Relaxed crystal structures

Tl2Hg3Se4 (C2/c), relaxed in r2SCAN:
{"group": "C2/c", "cell": {"a": 12.274, "b": 6.965, "c": 13.669, "beta": 115.53}, "sites": [["Tl", "8f", 0.1749, 0.0851, 0.0533], ["Hg", "4e", 0, 0.1301, 0.25], ["Hg", "8f", 0.0551, 0.3833, 0.652], ["Se", "8f", 0.0927, 0.3525, 0.4288], ["Se", "8f", 0.1793, 0.1069, 0.7563]]}

Zr3Se4S2 (C2/m), relaxed in r2SCAN:
{"group": "C2/m", "cell": {"a": 6.53, "b": 11.305, "c": 6.366, "beta": 89.45}, "sites": [["Zr", "2a", 0, 0, 0], ["Zr", "4g", 0, 0.3366, 0], ["S", "4i", 0.3286, 0, 0.2192], ["Se", "8j", 0.3323, 0.332, 0.2485]]}

Mo3Se4S2 (Cmcm), relaxed in r2SCAN:
{"group": "Cmcm", "cell": {"a": 9.821, "b": 5.67, "c": 13.491}, "sites": [["Mo", "4c", 0, 0.3453, 0.25], ["Mo", "8g", 0.3374, 0.3332, 0.25], ["S", "8f", 0, 0.6705, 0.1358], ["Se", "16h", 0.3334, 0.6706, 0.1269]]}
